Relaxed surfaces of Co4Ga7Zn3 (P63/mmc)

Miller indices refer to the conventional cell with roughly a = 7.6 Å, c = 7.6 Å. A slab's termination, or an adsorbate's site, needn't be the most stable one. Unless it was free, the lattice is the bulk crystal's, which may come from another functional.

A (0001) slab (16 Co, 28 Ga and 12 Zn atoms, net moment 0.1 μB), relaxed in r2SCAN+rVV10 with the first 21 atoms held:
56
Lattice="7.5763 0 0 -3.7881 6.5612 0 0 0 28.6736" pbc="T T F"
Co 0 1.575 12.664
Co 3.788 2.187 12.664
Zn -1.431 3.548 12.664
Zn 1.431 3.548 12.664
Co -2.424 5.773 12.664
Co 2.424 5.773 12.664
Zn 0 6.026 12.664
Ga 2.227 1.286 14.125
Ga 5.349 1.286 14.125
Ga 3.788 3.989 14.125
Ga 0 0 14.548
Ga 0 2.572 14.971
Ga -1.561 5.275 14.971
Ga 1.561 5.275 14.971
Zn 3.788 0.535 16.433
Co 1.364 0.788 16.433
Co 6.212 0.788 16.433
Zn 2.357 3.013 16.433
Zn 5.219 3.013 16.433
Co 0 4.374 16.433
Co 3.788 4.986 16.433
Ga 0 0 6.975
Ga 0 2.347 7.701
Ga -1.755 5.388 7.701
Ga 1.755 5.388 7.701
Zn 3.788 0.642 8.721
Zn 2.45 2.96 8.721
Zn 5.126 2.96 8.721
Co 0 4.374 8.75
Co 1.359 0.784 9.014
Co 6.218 0.784 9.014
Co 3.788 4.993 9.014
Ga 0 2.622 10.378
Ga -1.518 5.25 10.378
Ga 1.518 5.25 10.378
Ga 0 0 10.822
Ga 2.243 1.295 11.205
Ga 5.334 1.295 11.205
Ga 3.788 3.972 11.205
Ga 0 2.603 17.919
Ga -1.533 5.26 17.919
Ga 1.533 5.26 17.919
Ga 0 0 18.273
Ga 2.285 1.319 18.72
Ga 5.291 1.319 18.72
Ga 3.788 3.922 18.72
Co 0 1.561 20.082
Co -2.436 5.781 20.082
Co 2.436 5.781 20.082
Co 3.788 2.187 20.369
Zn -1.336 3.603 20.492
Zn 1.336 3.603 20.492
Zn 0 5.917 20.492
Ga 1.908 1.102 21.394
Ga 5.668 1.102 21.394
Ga 3.788 4.358 21.394

A (11-20) slab (24 Co, 42 Ga and 18 Zn atoms), relaxed in r2SCAN+rVV10:
84
Lattice="7.5381 0 0 0 13.1225 0 0 0 26.4437" pbc="T T F"
Co 1.885 0.511 7.288
Co 5.654 12.612 7.288
Ga 4.078 1.367 7.764
Ga 7.229 1.367 7.764
Ga 0.309 11.756 7.765
Ga 3.46 11.756 7.765
Zn 1.885 2.879 8.216
Zn 5.654 10.243 8.216
Ga 4.137 3.956 9.194
Ga 7.17 3.956 9.194
Ga 0 6.561 9.196
Ga 3.769 6.561 9.196
Ga 0.368 9.166 9.195
Ga 3.401 9.166 9.195
Co 5.654 2.142 9.296
Co 1.885 10.98 9.296
Co 1.885 4.959 9.506
Co 5.654 8.164 9.506
Zn 1.885 0.445 9.631
Zn 5.654 12.677 9.631
Co 5.654 5.825 10.76
Co 1.885 7.298 10.759
Ga 4.191 1.337 10.995
Ga 7.116 1.337 10.995
Zn 1.885 3.023 10.971
Zn 5.654 10.1 10.971
Ga 0.422 11.786 10.995
Ga 3.347 11.786 10.995
Ga 0.401 5.283 11.583
Ga 3.368 5.283 11.583
Ga 4.171 7.839 11.582
Ga 7.136 7.839 11.582
Zn 5.654 3.578 11.677
Zn 1.885 9.543 11.677
Co 1.885 0.789 11.948
Co 5.654 12.333 11.947
Ga 0 0 13.222
Ga 3.769 0 13.222
Co 5.654 1.617 13.222
Ga 0.365 2.654 13.222
Ga 3.404 2.654 13.222
Co 1.885 4.432 13.222
Zn 5.654 6.052 13.222
Zn 1.885 7.071 13.222
Co 5.654 8.691 13.222
Ga 4.134 10.468 13.222
Ga 7.173 10.468 13.222
Co 1.885 11.505 13.222
Co 1.885 0.789 14.496
Co 5.654 12.333 14.496
Zn 5.654 3.578 14.767
Zn 1.885 9.543 14.767
Ga 0.401 5.283 14.861
Ga 3.368 5.283 14.861
Ga 4.171 7.839 14.862
Ga 7.136 7.839 14.862
Ga 4.191 1.337 15.448
Ga 7.116 1.337 15.448
Ga 0.422 11.786 15.448
Ga 3.347 11.786 15.448
Zn 1.885 3.023 15.472
Zn 5.654 10.1 15.473
Co 5.654 5.825 15.683
Co 1.885 7.298 15.685
Zn 1.885 0.445 16.813
Zn 5.654 12.677 16.813
Co 1.885 4.959 16.938
Co 5.654 8.164 16.937
Co 5.654 2.142 17.148
Co 1.885 10.98 17.148
Ga 4.137 3.956 17.25
Ga 7.17 3.956 17.25
Ga 0 6.561 17.247
Ga 3.769 6.561 17.247
Ga 0.368 9.166 17.249
Ga 3.401 9.166 17.249
Zn 1.885 2.879 18.227
Zn 5.654 10.243 18.228
Ga 4.078 1.367 18.679
Ga 7.229 1.367 18.679
Ga 0.309 11.756 18.679
Ga 3.46 11.756 18.679
Co 1.885 0.511 19.156
Co 5.654 12.612 19.155

A (10-10) slab (16 Co, 28 Ga and 12 Zn atoms), relaxed in r2SCAN+rVV10:
56
Lattice="7.5381 0 0 0 7.5763 0 0 0 27.1425" pbc="T T F"
Ga 3.66 0 6.959
Zn 1.901 3.788 7.79
Co 1.911 1.325 8.043
Co 1.911 6.251 8.043
Ga 4.161 2.302 8.062
Ga 4.161 5.274 8.062
Ga 7.191 2.286 8.17
Ga 7.191 5.291 8.17
Co 5.649 0 8.48
Co 5.644 3.788 9.086
Ga 0.341 0 9.353
Ga 3.46 0 9.561
Zn 1.888 2.38 10.164
Zn 1.888 5.196 10.164
Zn 5.691 1.471 10.458
Zn 5.691 6.105 10.458
Ga 4.214 3.788 10.974
Ga 7.096 3.788 10.967
Co 1.865 0 11.194
Co 1.871 3.788 12.1
Ga 0.414 1.507 12.287
Ga 3.326 1.515 12.287
Ga 0.414 6.069 12.287
Ga 3.326 6.061 12.287
Co 5.638 2.421 12.733
Co 5.638 5.155 12.733
Zn 5.636 0 12.958
Ga 3.754 3.788 13.573
Ga 7.523 3.788 13.569
Zn 1.866 0 14.184
Co 1.869 2.421 14.409
Co 1.869 5.155 14.409
Ga 4.183 1.507 14.855
Ga 7.095 1.515 14.856
Ga 4.183 6.069 14.855
Ga 7.095 6.061 14.856
Co 5.64 3.788 15.043
Co 5.634 0 15.947
Ga 0.444 3.788 16.17
Ga 3.327 3.788 16.176
Zn 1.922 1.47 16.684
Zn 1.922 6.106 16.684
Zn 5.657 2.379 16.979
Zn 5.657 5.197 16.979
Ga 7.227 0 17.583
Ga 4.111 0 17.79
Co 1.875 3.788 18.056
Co 1.88 0 18.662
Ga 3.423 2.286 18.973
Ga 3.423 5.29 18.973
Co 5.68 1.326 19.103
Ga 0.393 2.3 19.08
Ga 0.393 5.276 19.08
Co 5.68 6.251 19.103
Zn 5.673 3.788 19.351
Ga 7.429 0 20.185

A (10-11) slab (24 Co, 42 Ga and 18 Zn atoms, net moment 1 μB), relaxed in r2SCAN+rVV10 with the first 33 atoms held:
84
Lattice="7.5763 0 0 3.7881 9.9936 0 0 0 28.6101" pbc="T T F"
Co 6.212 6.59 11.316
Co 8.941 6.59 11.316
Ga 7.576 4.316 11.702
Ga 7.576 8.529 11.959
Ga 3.788 2.748 12.216
Co 2.424 0.474 12.602
Co 5.153 0.474 12.602
Zn 7.576 0.308 12.793
Zn 2.357 5.129 12.995
Zn 5.219 5.129 12.995
Ga 5.349 8.003 13.207
Ga 9.804 8.003 13.207
Ga 7.576 6.522 13.622
Ga 1.561 2.541 13.741
Ga 6.015 2.541 13.741
Co 7.576 4.236 14.021
Ga 3.788 1.378 14.434
Co 7.576 8.916 14.385
Co 3.788 3.834 14.483
Co 3.788 8.514 14.846
Ga 1.561 0.215 15.126
Ga 6.015 0.215 15.126
Ga 3.788 6.228 15.246
Ga 6.015 4.747 15.661
Ga 9.137 4.747 15.661
Zn 6.146 7.621 15.873
Zn 9.007 7.621 15.873
Zn 7.576 2.448 16.075
Co 2.424 2.282 16.265
Co 5.153 2.282 16.265
Ga 3.788 0.008 16.651
Ga 3.788 4.221 16.908
Ga 3.788 8.434 17.165
Ga 7.576 3.115 6.848
Ga 7.576 6.61 7.022
Zn 3.788 4.532 7.76
Co 6.194 4.731 7.826
Co 8.959 4.731 7.826
Ga 2.111 2.318 8.13
Ga 5.465 2.318 8.13
Zn 6.016 9.566 8.16
Zn 9.136 9.566 8.16
Ga 5.246 6.895 8.297
Ga 9.907 6.895 8.297
Ga 7.576 0.861 8.739
Co 3.788 8.548 9.053
Co 7.576 3.256 9.505
Ga 7.576 5.787 9.508
Co 7.576 8.192 9.503
Co 3.788 2.834 9.802
Ga 2.233 4.567 10.15
Ga 5.343 4.567 10.15
Ga 3.788 0.561 10.29
Ga 5.332 9 10.723
Ga 9.82 9 10.723
Zn 1.456 1.949 10.918
Zn 6.12 1.949 10.918
Zn 3.788 6.731 10.975
Co 2.438 6.152 17.498
Co 5.138 6.152 17.498
Zn 1.445 0.83 17.939
Zn 6.131 0.83 17.939
Zn 7.576 5.965 17.878
Ga 1.557 3.762 18.184
Ga 6.019 3.762 18.184
Ga 3.788 2.164 18.63
Ga 6.058 8.125 18.597
Ga 9.095 8.125 18.597
Co 7.576 9.855 19.063
Co 3.788 4.528 19.329
Ga 3.788 6.887 19.404
Co 3.788 9.598 19.493
Co 7.576 4.336 19.864
Ga 7.576 2.016 20.122
Ga 6.031 5.962 20.638
Ga 9.121 5.962 20.638
Ga 2.126 0.598 20.745
Ga 5.45 0.598 20.745
Zn 2.244 3.299 20.768
Zn 5.333 3.299 20.768
Co 5.169 8.273 20.85
Co 9.983 8.273 20.85
Zn 7.576 8.295 21.102
Ga 3.788 6.992 22.287
